Relaxed structures: Pmc21 AlGaN2(010) [wurtzite (10-10)] on Fm-3m LiCl(100)

5 cells of AlGaN2(010) on 6 of LiCl(100), with [001] along [001]; the film is strained by −0.1% and −2.9% in the plane and +1.1% along its normal. The learned potential PET-MAD placed the film on the substrate, for up to three pairs of terminations. DFT then relaxed up to 6 Å on each side of the interface, with the rest of the substrate held and the rest of the film rigid, and the same atoms of each slab alone.

The interface (40 Al, 48 Cl, 40 Ga, 48 Li and 80 N atoms), relaxed in r2SCAN+rVV10:
256
Lattice="3.5939 3.5939 0 -10.7818 10.7818 0 0 0 56" pbc="T T F"
Cl -3.591 3.591 7.443
Cl 0.003 3.591 7.443
Cl -7.185 7.185 7.443
Cl -3.591 7.185 7.443
Cl -10.779 10.779 7.443
Cl -7.185 10.779 7.443
Li -1.794 1.8 7.619
Li 1.8 1.8 7.619
Li -5.388 5.394 7.619
Li -1.794 5.394 7.619
Li -8.982 8.988 7.619
Li -5.388 8.988 7.619
Li -3.585 3.6 9.984
Li 0.009 3.6 9.984
Cl -1.797 5.388 10.049
Cl 1.797 5.388 10.049
Li -7.179 7.194 9.984
Li -3.585 7.194 9.984
Cl -5.391 8.982 10.049
Cl -1.797 8.982 10.049
Li -10.773 10.788 9.984
Li -7.179 10.788 9.984
Cl -8.985 12.576 10.049
Cl -5.391 12.576 10.049
Cl 0 0 12.568
Li -1.797 1.797 12.568
Li 1.797 1.797 12.568
Cl -3.594 3.594 12.568
Cl 0 3.594 12.568
Li -5.391 5.391 12.568
Li -1.797 5.391 12.568
Cl -7.188 7.188 12.568
Cl -3.594 7.188 12.568
Li -8.985 8.985 12.568
Li -5.391 8.985 12.568
Cl -7.188 10.782 12.568
Li 0 0 15.109
Cl -1.797 1.797 15.109
Cl 1.797 1.797 15.109
Li -3.594 3.594 15.109
Li 0 3.594 15.109
Cl -5.391 5.391 15.109
Cl -1.797 5.391 15.109
Li -7.188 7.188 15.109
Li -3.594 7.188 15.109
Cl -8.985 8.985 15.109
Cl -5.391 8.985 15.109
Li -7.188 10.782 15.109
Cl 0 0 17.651
Li -1.797 1.797 17.651
Li 1.797 1.797 17.651
Cl -3.594 3.594 17.651
Cl 0 3.594 17.651
Li -5.391 5.391 17.651
Li -1.797 5.391 17.651
Cl -7.188 7.188 17.651
Cl -3.594 7.188 17.651
Li -8.985 8.985 17.651
Li -5.391 8.985 17.651
Cl -7.188 10.782 17.651
Li 0 0 20.192
Cl -1.797 1.797 20.192
Cl 1.797 1.797 20.192
Li -3.594 3.594 20.192
Li 0 3.594 20.192
Cl -5.391 5.391 20.192
Cl -1.797 5.391 20.192
Li -7.188 7.188 20.192
Li -3.594 7.188 20.192
Cl -8.985 8.985 20.192
Cl -5.391 8.985 20.192
Li -7.188 10.782 20.192
Li 1.794 1.807 22.592
Li -1.794 5.397 22.551
Li -5.378 8.98 22.589
Cl -0.001 0.008 22.738
Cl -3.592 3.597 22.675
Cl -7.177 7.184 22.733
Cl -0.004 3.602 22.808
Cl -3.585 7.184 22.809
Li -8.98 8.989 22.827
Cl -7.182 10.785 22.781
Li -1.815 1.816 22.927
Li -5.374 5.377 22.929
Li -0.153 3.731 25.192
Li -3.463 7.046 25.197
Li -7.162 10.782 25.182
Cl -1.894 1.903 25.318
Cl -5.286 5.297 25.318
Cl -8.961 8.98 25.266
Cl -1.803 5.382 26.172
Cl -5.579 9.188 26.243
Cl -8.75 12.359 26.249
Li -3.531 3.639 26.435
Li -7.445 7.594 26.567
Li -10.337 10.488 26.572
N -0.065 7.087 28.438
N 2.096 4.906 28.529
N -2.245 9.246 28.532
N -4.368 11.382 28.467
N -6.551 13.564 28.469
Ga -1.369 5.783 28.575
Ga -5.666 10.067 28.584
Ga -7.866 12.267 28.584
Ga 0.826 3.644 28.766
Ga -3.506 7.977 28.768
Al -2.185 2.817 29.307
Al -4.334 4.966 29.31
Al -8.652 9.28 29.285
Al -0.018 0.651 29.368
N -0.859 4.157 29.417
N -2.994 6.292 29.421
Al -6.5 7.133 29.367
N -7.311 10.621 29.359
N 1.313 1.978 29.476
N -5.173 8.464 29.475
N 0.956 5.961 31.135
N -1.191 8.108 31.137
N -5.506 12.428 31.114
Al 1.798 2.463 31.25
N 3.12 3.791 31.171
Al -0.372 4.635 31.222
Al -2.516 6.779 31.224
Al -4.688 8.949 31.25
N -3.361 10.271 31.17
Al -6.835 11.098 31.182
Ga -1.101 1.745 32.112
N 0.282 3.128 32.104
Ga -3.254 3.897 32.112
N -1.873 5.277 32.107
Ga -5.407 6.051 32.112
N -4.023 7.433 32.105
Ga -7.575 8.221 32.114
N -6.197 9.604 32.103
Ga -9.712 10.358 32.114
N -8.328 11.736 32.103
Ga 0.708 3.545 33.951
N 2.085 4.927 33.97
Ga -1.448 5.701 33.951
N -0.072 7.084 33.97
Ga -3.605 7.858 33.951
N -2.228 9.24 33.97
Ga -5.761 10.014 33.951
N -4.384 11.396 33.97
Ga -7.917 12.17 33.951
N -6.541 13.553 33.97
Al -0.014 0.671 34.878
N 1.32 1.996 34.927
Al -2.17 2.827 34.878
N -0.837 4.153 34.927
Al -4.326 4.984 34.878
N -2.993 6.309 34.927
Al -6.483 7.14 34.878
N -5.149 8.466 34.927
Al -8.639 9.296 34.878
N -7.306 10.622 34.927
N 3.117 3.793 36.637
N 0.961 5.95 36.637
N -1.196 8.106 36.637
N -3.352 10.262 36.637
N -5.508 12.419 36.637
Al 1.783 2.468 36.686
Al -0.373 4.624 36.686
Al -2.53 6.78 36.686
Al -4.686 8.937 36.686
Al -6.842 11.093 36.686
Ga -1.09 1.747 37.613
N 0.286 3.129 37.594
Ga -3.246 3.903 37.613
N -1.87 5.286 37.594
Ga -5.402 6.059 37.613
N -4.026 7.442 37.594
Ga -7.559 8.216 37.613
N -6.183 9.598 37.594
Ga -9.715 10.372 37.613
N -8.339 11.755 37.594
Ga 0.708 3.545 39.446
Ga -1.448 5.701 39.446
Ga -3.605 7.858 39.446
Ga -5.761 10.014 39.446
Ga -7.917 12.17 39.446
N 2.085 4.927 39.465
N -0.072 7.084 39.465
N -2.228 9.24 39.465
N -4.384 11.396 39.465
N -6.541 13.553 39.465
Al -0.014 0.671 40.373
N 1.32 1.996 40.422
Al -2.17 2.827 40.373
N -0.837 4.153 40.422
Al -4.326 4.984 40.373
N -2.993 6.309 40.422
Al -6.483 7.14 40.373
N -5.149 8.466 40.422
Al -8.639 9.296 40.373
N -7.306 10.622 40.422
N 3.117 3.793 42.132
N 0.961 5.95 42.132
N -1.196 8.106 42.132
N -3.352 10.262 42.132
N -5.508 12.419 42.132
Al 1.783 2.468 42.181
Al -0.373 4.624 42.181
Al -2.53 6.78 42.181
Al -4.686 8.937 42.181
Al -6.842 11.093 42.181
Ga -1.09 1.747 43.108
N 0.286 3.129 43.089
Ga -3.246 3.903 43.108
N -1.87 5.286 43.089
Ga -5.402 6.059 43.108
N -4.026 7.442 43.089
Ga -7.559 8.216 43.108
N -6.183 9.598 43.089
Ga -9.715 10.372 43.108
N -8.339 11.755 43.089
Ga 0.697 3.536 44.948
Ga -1.459 5.692 44.948
Ga -3.615 7.848 44.948
Ga -5.772 10.005 44.948
Ga -7.928 12.161 44.948
N 2.081 4.918 44.954
N -0.075 7.074 44.954
N -2.232 9.23 44.954
N -4.388 11.387 44.954
N -6.544 13.543 44.954
Al 0 0.679 45.818
Al -2.157 2.836 45.818
Al -4.313 4.992 45.818
Al -6.469 7.149 45.818
Al -8.626 9.305 45.818
N 1.323 2.005 45.918
N -0.833 4.162 45.918
N -2.989 6.318 45.918
N -5.146 8.474 45.918
N -7.302 10.631 45.918
N 3.112 3.788 47.626
N 0.956 5.944 47.626
N -1.201 8.101 47.626
N -3.357 10.257 47.626
N -5.513 12.414 47.626
Al 1.783 2.462 47.752
Al -0.373 4.618 47.752
Al -2.529 6.775 47.752
Al -4.686 8.931 47.752
Al -6.842 11.087 47.752
Ga -0.958 1.875 48.327
Ga -3.115 4.031 48.327
Ga -5.271 6.187 48.327
Ga -7.427 8.344 48.327
Ga -9.584 10.5 48.327
N 0.302 3.137 48.565
N -1.855 5.293 48.565
N -4.011 7.45 48.565
N -6.167 9.606 48.565
N -8.324 11.762 48.565

The strained slab of Pmc21 AlGaN2(010) [wurtzite (10-10)] alone (40 Al, 40 Ga and 80 N atoms), relaxed in r2SCAN+rVV10:
160
Lattice="3.5939 3.5939 0 -10.7818 10.7818 0 0 0 33.6" pbc="T T F"
N 2.086 4.924 6.764
N -0.07 7.08 6.764
N -2.227 9.236 6.764
N -4.383 11.393 6.764
N -6.539 13.549 6.764
Ga 0.824 3.662 6.989
Ga -1.332 5.819 6.989
Ga -3.488 7.975 6.989
Ga -5.645 10.131 6.989
Ga -7.801 12.287 6.989
Al -0.023 0.658 7.571
Al -2.18 2.815 7.571
Al -4.336 4.971 7.571
Al -6.492 7.127 7.571
Al -8.649 9.284 7.571
N 1.306 1.987 7.7
N -0.85 4.144 7.7
N -3.007 6.3 7.7
N -5.163 8.456 7.7
N -7.319 10.613 7.7
N 3.118 3.8 9.413
N 0.961 5.957 9.413
N -1.195 8.113 9.413
N -3.351 10.269 9.413
N -5.508 12.426 9.413
Al 1.793 2.474 9.505
Al -0.364 4.631 9.505
Al -2.52 6.787 9.505
Al -4.676 8.943 9.505
Al -6.833 11.1 9.505
Ga -1.099 1.74 10.378
N 0.284 3.122 10.377
Ga -3.256 3.896 10.378
N -1.872 5.278 10.377
Ga -5.412 6.053 10.378
N -4.029 7.435 10.377
Ga -7.568 8.209 10.378
N -6.185 9.591 10.377
Ga -9.725 10.365 10.378
N -8.341 11.747 10.377
Ga 0.707 3.544 12.222
N 2.083 4.927 12.241
Ga -1.45 5.701 12.222
N -0.073 7.083 12.241
Ga -3.606 7.857 12.222
N -2.229 9.239 12.241
Ga -5.762 10.013 12.222
N -4.386 11.396 12.241
Ga -7.919 12.17 12.222
N -6.542 13.552 12.241
Al -0.015 0.67 13.149
Al -2.171 2.827 13.149
Al -4.328 4.983 13.149
Al -6.484 7.14 13.149
Al -8.64 9.296 13.149
N 1.318 1.996 13.198
N -0.838 4.152 13.198
N -2.994 6.309 13.198
N -5.151 8.465 13.198
N -7.307 10.621 13.198
N 3.116 3.793 14.908
N 0.959 5.949 14.908
N -1.197 8.105 14.908
N -3.353 10.262 14.908
N -5.51 12.418 14.908
Al 1.782 2.467 14.957
Al -0.375 4.623 14.957
Al -2.531 6.78 14.957
Al -4.687 8.936 14.957
Al -6.844 11.092 14.957
Ga -1.091 1.746 15.884
N 0.285 3.129 15.865
Ga -3.248 3.902 15.884
N -1.871 5.285 15.865
Ga -5.404 6.059 15.884
N -4.028 7.441 15.865
Ga -7.56 8.215 15.884
N -6.184 9.598 15.865
Ga -9.717 10.371 15.884
N -8.34 11.754 15.865
Ga 0.707 3.544 17.717
N 2.083 4.927 17.736
Ga -1.45 5.701 17.717
N -0.073 7.083 17.736
Ga -3.606 7.857 17.717
N -2.229 9.239 17.736
Ga -5.762 10.013 17.717
N -4.386 11.396 17.736
Ga -7.919 12.17 17.717
N -6.542 13.552 17.736
Al -0.015 0.67 18.644
Al -2.171 2.827 18.644
Al -4.328 4.983 18.644
Al -6.484 7.14 18.644
Al -8.64 9.296 18.644
N 1.318 1.996 18.693
N -0.838 4.152 18.693
N -2.994 6.309 18.693
N -5.151 8.465 18.693
N -7.307 10.621 18.693
N 3.116 3.793 20.403
N 0.959 5.949 20.403
N -1.197 8.105 20.403
N -3.353 10.262 20.403
N -5.51 12.418 20.403
Al 1.782 2.467 20.452
Al -0.375 4.623 20.452
Al -2.531 6.78 20.452
Al -4.687 8.936 20.452
Al -6.844 11.092 20.452
Ga -1.091 1.746 21.379
N 0.285 3.129 21.36
Ga -3.248 3.902 21.379
N -1.871 5.285 21.36
Ga -5.404 6.059 21.379
N -4.028 7.441 21.36
Ga -7.56 8.215 21.379
N -6.184 9.598 21.36
Ga -9.717 10.371 21.379
N -8.34 11.754 21.36
Ga 0.696 3.535 23.219
N 2.08 4.917 23.225
Ga -1.46 5.691 23.219
N -0.077 7.074 23.225
Ga -3.617 7.848 23.219
N -2.233 9.23 23.225
Ga -5.773 10.004 23.219
N -4.389 11.386 23.225
Ga -7.93 12.161 23.219
N -6.546 13.543 23.225
Al -0.002 0.679 24.089
Al -2.158 2.835 24.089
Al -4.314 4.992 24.089
Al -6.471 7.148 24.089
Al -8.627 9.304 24.089
N 1.322 2.004 24.189
N -0.835 4.161 24.189
N -2.991 6.317 24.189
N -5.147 8.474 24.189
N -7.304 10.63 24.189
N 3.111 3.787 25.897
N 0.954 5.944 25.897
N -1.202 8.1 25.897
N -3.359 10.256 25.897
N -5.515 12.413 25.897
Al 1.782 2.461 26.023
Al -0.374 4.618 26.023
Al -2.531 6.774 26.023
Al -4.687 8.931 26.023
Al -6.844 11.087 26.023
Ga -0.96 1.874 26.598
Ga -3.116 4.03 26.598
Ga -5.272 6.187 26.598
Ga -7.429 8.343 26.598
Ga -9.585 10.499 26.598
N 0.3 3.136 26.836
N -1.856 5.293 26.836
N -4.013 7.449 26.836
N -6.169 9.606 26.836
N -8.325 11.762 26.836
